Relaxed surfaces of ScPt3 (Pm-3m)

Miller indices refer to the conventional cell with roughly a = 4.0 Å. A slab's termination, or an adsorbate's site, needn't be the most stable one. Unless it was free, the lattice is the bulk crystal's, which may come from another functional.

A (111) slab (12 Pt and 4 Sc atoms), relaxed in r2SCAN:
16
Lattice="5.6255 0 0 2.8128 4.8718 0 0 0 21.7898" pbc="T T F"
Sc 0 0 7.428
Pt 4.244 2.45 7.479
Pt 7.007 2.45 7.479
Pt 5.626 4.843 7.479
Sc 5.626 3.248 9.69
Pt 1.405 0.811 9.754
Pt 4.221 0.811 9.754
Pt 2.813 3.25 9.754
Pt 5.626 1.622 12.036
Pt 4.217 4.061 12.036
Pt 7.034 4.061 12.036
Sc 2.813 1.624 12.1
Pt 2.813 0.029 14.311
Pt 1.431 2.421 14.311
Pt 4.194 2.421 14.311
Sc 0 0 14.362

A (111) slab with C added as an adsorbate (1 C, 36 Pt and 12 Sc atoms), relaxed in r2SCAN with the first 24 atoms held:
49
Lattice="8.4383 4.8718 0 0 9.7437 0 0 0 21.7898" pbc="T T F"
Sc 0 0 6.178
Pt 1.381 2.45 6.229
Pt 4.244 2.45 6.229
Pt 0 4.843 6.229
Pt 5.626 4.843 6.229
Sc 2.813 4.872 6.178
Pt 1.431 7.322 6.229
Pt 4.194 7.322 6.229
Pt 7.057 7.322 6.229
Pt 2.813 9.715 6.229
Sc 5.626 9.744 6.178
Pt 7.007 12.194 6.229
Sc 0 3.248 8.44
Sc 5.626 3.248 8.44
Sc 2.813 8.12 8.44
Pt 1.405 0.811 8.504
Pt 2.813 3.25 8.504
Pt 1.408 5.683 8.504
Pt 4.217 5.683 8.504
Pt 7.034 5.683 8.504
Pt 0 8.122 8.504
Pt 5.626 8.122 8.504
Pt 4.221 10.555 8.504
Pt 7.03 10.555 8.504
Sc 2.813 1.624 10.847
Pt 1.411 4.062 10.784
Pt 4.226 4.075 10.796
Pt 7.025 4.075 10.796
Sc 0 6.495 10.847
Pt 2.83 6.494 10.796
Sc 5.625 6.495 10.84
Pt 8.422 6.494 10.796
Pt 1.402 8.934 10.784
Pt 4.229 8.918 10.796
Pt 7.022 8.918 10.796
Pt 5.626 11.362 10.784
Pt 1.454 2.417 13.08
Sc 2.739 4.829 13.081
Pt 5.626 4.766 13.129
Pt 0.007 4.922 13.08
Pt 1.36 7.288 13.08
Pt 4.128 7.361 13.129
Pt 7.124 7.361 13.129
Sc 0.074 9.701 13.081
Pt 2.806 9.794 13.08
Sc 5.626 9.829 13.081
Pt 4.179 12.148 13.08
Pt 7.072 12.148 13.08
C 5.626 6.495 13.942

A (111) slab with CH3 added as an adsorbate (1 C, 3 H, 36 Pt and 12 Sc atoms), relaxed in r2SCAN with the first 24 atoms held:
52
Lattice="8.4383 4.8718 0 0 9.7437 0 0 0 21.7898" pbc="T T F"
Sc 0 0 6.178
Pt 1.381 2.45 6.229
Pt 4.244 2.45 6.229
Pt 0 4.843 6.229
Pt 5.626 4.843 6.229
Sc 2.813 4.872 6.178
Pt 1.431 7.322 6.229
Pt 4.194 7.322 6.229
Pt 7.057 7.322 6.229
Pt 2.813 9.715 6.229
Sc 5.626 9.744 6.178
Pt 7.007 12.194 6.229
Sc 0 3.248 8.44
Sc 5.626 3.248 8.44
Sc 2.813 8.12 8.44
Pt 1.405 0.811 8.504
Pt 2.813 3.25 8.504
Pt 1.408 5.683 8.504
Pt 4.217 5.683 8.504
Pt 7.034 5.683 8.504
Pt 0 8.122 8.504
Pt 5.626 8.122 8.504
Pt 4.221 10.555 8.504
Pt 7.03 10.555 8.504
Pt 4.178 4.013 10.839
Pt 1.395 4.062 10.783
Pt 7.014 4.06 10.783
Pt 2.82 6.481 10.784
Sc 5.619 6.49 10.848
Pt 8.424 6.498 10.781
Pt 1.4 8.931 10.774
Pt 4.218 8.931 10.785
Pt 7.021 8.945 10.781
Pt 5.606 11.37 10.787
Sc 8.437 11.371 10.845
Sc 2.805 1.623 10.86
Pt 1.411 2.434 13.049
Pt 2.746 9.767 13.032
Pt 7.096 12.191 13.05
Pt 0 4.913 13.064
Sc 2.814 4.878 13.108
Pt 5.637 4.931 13.062
Sc 8.417 4.888 13.094
Pt 1.399 7.284 13.058
Pt 4.245 7.309 13.06
Pt 6.996 7.326 13.06
Sc 5.623 9.774 13.118
Pt 4.26 12.175 13.162
C 4.478 11.314 15.078
H 5.066 10.388 15.24
H 3.517 11.123 15.551
H 5.016 12.09 15.629
